Relaxed point defects in Zn2SnSiP4 (I-4)

Each is one defect in a periodic cell, named by the atoms that it adds and removes. Nearby atoms may have rearranged, and its site needn't be the most stable one. Unless it was free, the lattice is the bulk crystal's, which may come from another functional.

One interstitial Ga atom (GaP24Si6Sn6Zn12, charge +3), loosely relaxed in r2SCAN:
49
Lattice="2.756 -8.2679 -5.4499 2.756 8.2679 -5.4499 8.2679 -2.756 5.4499" pbc="T T T"
Zn 5.618 -2.716 -8.173
Si 8.24 -0.021 -8.176
P 6.971 -4.165 -6.892
P 9.518 -1.425 -6.925
P 4.013 -1.252 -6.873
P 6.994 1.395 -6.937
P 4.014 4.159 -6.935
Sn 5.479 -5.575 -5.47
Zn 8.163 -2.731 -5.517
Zn 2.86 2.749 -5.516
Zn 8.221 2.777 -5.469
Zn 2.742 -2.799 -5.362
Zn 13.752 -2.749 -5.45
Sn 10.863 -0.034 -5.358
Sn 5.617 0.064 -5.355
P 6.868 -7.087 -4.049
P 4.16 -4.041 -4.021
P 9.738 -4.026 -3.982
P 6.93 -1.521 -3.969
P 12.431 -1.426 -4.027
P 4.091 1.49 -3.996
P 9.572 1.547 -3.987
P 6.848 4.017 -4.025
P 4.114 7.023 -4.037
Zn 2.771 -0.061 -2.759
Si 5.474 2.773 -2.758
Zn 8.229 5.474 -2.778
Zn 8.112 -5.603 -2.739
Zn 2.753 -5.468 -2.735
Ga 11.004 -5.523 -2.676
Si 5.515 -2.778 -2.73
Si 11.051 -2.583 -2.714
Zn 8.242 0.028 -2.725
P 9.725 -7.047 -1.456
P 6.763 -4.167 -1.464
P 4.258 -1.393 -1.488
P 1.274 1.279 -1.484
P 6.682 1.347 -1.504
P 9.792 4.19 -1.515
P 9.723 -1.298 -1.437
Sn 8.257 2.754 -0.248
Sn 8.264 -2.782 -0.04
Sn 2.748 -2.74 -0.03
Zn 5.499 -0.048 -0.029
P 9.639 -4.26 1.416
P 6.836 -1.339 1.39
P 9.533 1.255 1.457
Si 8.264 -5.502 2.695
Si 8.221 -0.195 2.705

One interstitial Ga atom (GaP24Si6Sn6Zn12, charge +1), loosely relaxed in r2SCAN:
49
Lattice="2.756 -8.2679 -5.4499 2.756 8.2679 -5.4499 8.2679 -2.756 5.4499" pbc="T T T"
Zn 5.506 -2.757 -8.158
Si 8.217 0.04 -8.138
P 3.994 4.053 -6.973
P 7.034 -4.113 -6.908
P 4.014 -1.391 -6.9
P 9.515 -1.359 -6.854
P 6.976 1.426 -6.887
Sn 5.519 -5.48 -5.476
Sn 5.5 0.003 -5.452
Sn 5.408 5.481 -5.513
Zn 2.791 -8.222 -5.429
Zn 2.761 -2.754 -5.447
Zn 8.277 -2.77 -5.425
Zn 2.758 2.745 -5.444
P 6.904 -6.971 -4.004
P 4.139 -4.008 -4.012
P 9.664 -4.012 -3.999
P 6.907 -1.486 -4.02
P 12.417 -1.496 -4.014
P 4.125 1.495 -3.995
P 9.643 1.509 -4.035
P 6.872 4.009 -4.017
P 4.079 7.022 -3.975
Zn 2.776 -5.519 -2.77
Si 5.53 -2.745 -2.754
Zn 8.318 -0.022 -2.784
Zn 8.292 -5.495 -2.725
Si 11.047 -2.75 -2.724
Zn 2.757 0.009 -2.741
Si 5.504 2.765 -2.74
Zn 8.359 5.307 -2.553
P 9.777 -6.871 -1.462
P 6.767 -4.148 -1.476
P 4.272 -1.366 -1.49
P 9.781 -1.365 -1.467
P 1.281 1.371 -1.451
P 6.889 1.442 -1.549
P 9.884 4.072 -1.373
Zn 5.662 0.153 -0.164
Sn 8.295 -8.246 0.005
Zn 5.514 -5.493 -0.008
Sn 8.3 -2.798 -0.047
Sn 8.305 2.752 0.038
Ga 4.448 -1.358 1.385
P 9.666 -4.259 1.451
P 6.975 -1.279 1.453
P 9.679 1.246 1.465
Si 8.287 -5.545 2.698
Si 8.305 0.019 2.757

One interstitial Ga atom (GaP24Si6Sn6Zn12, charge +2, atomic moments summing to 0.6 μB), relaxed in r2SCAN:
49
Lattice="2.756 -8.2679 -5.4499 2.756 8.2679 -5.4499 8.2679 -2.756 5.4499" pbc="T T T"
Zn 5.607 -2.734 -8.178
Si 8.247 -0.014 -8.172
P 6.976 -4.158 -6.904
P 9.505 -1.426 -6.928
P 4.016 -1.298 -6.863
P 7.008 1.393 -6.919
P 4.01 4.144 -6.934
Sn 5.485 -5.554 -5.467
Zn 8.183 -2.739 -5.509
Zn 2.82 2.751 -5.506
Zn 8.241 2.767 -5.455
Zn 2.747 -2.798 -5.363
Zn 13.762 -2.756 -5.445
Sn 10.899 -0.055 -5.384
Sn 5.585 0.058 -5.383
P 6.868 -7.058 -4.032
P 4.145 -4.05 -3.998
P 9.684 -3.998 -4.02
P 6.91 -1.516 -3.991
P 12.416 -1.465 -4.012
P 4.09 1.495 -4.009
P 9.592 1.519 -3.99
P 6.851 4.011 -4.027
P 4.122 7.015 -4.029
Zn 2.766 -0.046 -2.753
Si 5.472 2.766 -2.756
Zn 8.227 5.485 -2.779
Zn 8.124 -5.552 -2.743
Zn 2.747 -5.503 -2.725
Ga 11 -5.523 -2.728
Si 5.509 -2.768 -2.731
Si 11.029 -2.629 -2.706
Zn 8.239 0.007 -2.735
P 6.754 -4.148 -1.456
P 4.26 -1.379 -1.481
P 1.273 1.297 -1.472
P 6.69 1.337 -1.513
P 9.798 4.19 -1.526
P 9.719 -7.002 -1.438
P 9.727 -1.314 -1.442
Sn 8.259 2.756 -0.244
Sn 8.264 -2.772 -0.027
Sn 2.748 -2.744 -0.036
Zn 5.499 -0.025 -0.01
P 9.642 -4.26 1.426
P 6.844 -1.314 1.407
P 9.583 1.238 1.431
Si 8.267 -5.509 2.693
Si 8.235 -0.152 2.719
